Relaxed structures from a DFT study of the aqueous cleavage of the Si-N bond of SiF3-NHSiH3 (a cluster model of silicon nitride) by HF; 3 further explicit waters

They can include metastable forms and fragments. Learned potentials proposed many of the starting structures.

The reactants' complex (4 F, 11 H, 1 N, 3 O and 2 Si atoms, singlet), relaxed in B3LYP-D4 in a continuum of water:
21
pbc="F F F"
F 1.399 -2.096 -1.239
Si 1.978 -1.235 -0.026
F 1.808 -2.16 1.257
F 3.54 -1.153 -0.337
N 1.317 0.274 0.19
Si 1.701 1.795 -0.576
F -2.393 1.632 -0.388
O -1.137 0.491 1.803
O -1.36 -1.933 0.525
O -1.749 -0.356 -1.608
H 0.503 0.314 0.827
H 2.87 1.562 -1.454
H 0.556 2.28 -1.383
H 2.025 2.817 0.449
H -2.113 0.815 -0.935
H -1.672 1.055 1.208
H -1.304 0.808 2.703
H -1.363 -1.18 1.161
H -2.128 -2.475 0.761
H -1.584 -1.026 -0.886
H -0.895 -0.23 -2.051

The products' complex (4 F, 11 H, 1 N, 3 O and 2 Si atoms, singlet), relaxed in B3LYP-D4 in a continuum of water:
21
pbc="F F F"
F -0.388 -0.83 -1.609
Si 0.597 0.338 -2.365
F 1.61 1.458 -3.115
F 1.887 -0.317 -1.594
N 0.391 -1.524 1.01
Si 1.907 -0.63 1.506
F 0.199 -0.293 -3.817
O -2.381 1.428 0.156
O -1.824 -0.337 2.146
O -0.313 1.529 -1.645
H 0.43 -2.529 1.224
H 3.044 -1.285 0.841
H 1.697 0.768 1.096
H 1.961 -0.778 2.973
H -3.176 1.179 -0.339
H -1.654 1.433 -0.511
H 0.181 -1.433 -0.004
H -2.051 0.331 1.447
H -0.459 -1.128 1.506
H -0.038 2.436 -1.846
H -1.619 0.182 2.939

An intermediate (4 F, 11 H, 1 N, 3 O and 2 Si atoms, singlet), relaxed in B3LYP-D4 in a continuum of water:
21
pbc="F F F"
F -1.703 -0.593 1.706
Si -0.133 -0.203 1.265
F 0.382 -0.019 2.842
F 1.327 0.287 0.609
N -0.669 1.678 1.266
Si -1.251 2.486 -0.248
F 0.32 -1.831 1.214
O 2.069 -2.856 -0.652
O -0.741 -0.316 -0.508
O 0.954 -0.996 -2.278
H 0.137 2.203 1.628
H -2.534 1.872 -0.631
H -0.204 2.357 -1.275
H -1.451 3.91 0.105
H 1.534 -2.545 0.107
H 2.989 -2.681 -0.399
H 1.446 -1.719 -1.807
H -1.558 -0.825 -0.636
H -1.385 1.784 1.996
H -0.072 -0.58 -1.253
H 0.544 -1.414 -3.052

An intermediate (4 F, 11 H, 1 N, 3 O and 2 Si atoms, singlet), relaxed in B3LYP-D4 in a continuum of water:
21
pbc="F F F"
F 1.678 -2.825 0.258
Si 0.575 -1.749 0.944
F 1.797 -0.741 1.361
F 0.185 -2.849 2.089
N -0.296 -1.566 -0.542
Si -1.918 -0.938 -0.709
F -0.526 -0.639 1.701
O -0.165 2.017 1.729
O 1.192 0.555 -1.845
O 0.602 2.636 -0.571
H -0.033 -2.243 -1.26
H -2.346 -1.249 -2.096
H -1.949 0.531 -0.523
H -2.886 -1.557 0.23
H -0.284 1.04 1.774
H 0.511 2.231 2.392
H 0.279 2.374 0.401
H 0.732 -0.209 -1.414
H 2.141 0.356 -1.787
H -0.145 3.061 -1.031
H 0.856 1.764 -1.102

An intermediate (4 F, 11 H, 1 N, 3 O and 2 Si atoms, singlet), relaxed in B3LYP-D4 in a continuum of water:
21
pbc="F F F"
F 1.841 0.525 -2.273
Si 1.405 1.35 -0.937
F 0.352 2.583 -1.045
F 1.895 0.881 0.539
N -0.074 0.152 -0.768
Si -1.138 -0.146 -2.197
F 2.703 2.37 -1.101
O 0.139 -1.204 2.717
O 0.838 -2.337 0.319
O -1.413 0.885 1.702
H -0.643 0.474 0.041
H -2.468 -0.53 -1.681
H -0.527 -1.245 -2.969
H -1.215 1.096 -2.99
H 0.302 -0.772 -0.449
H -0.399 -1.75 3.31
H -0.452 -0.47 2.434
H 1.803 -2.423 0.292
H 0.633 -2.013 1.231
H -1.206 1.768 2.048
H -2.377 0.805 1.776
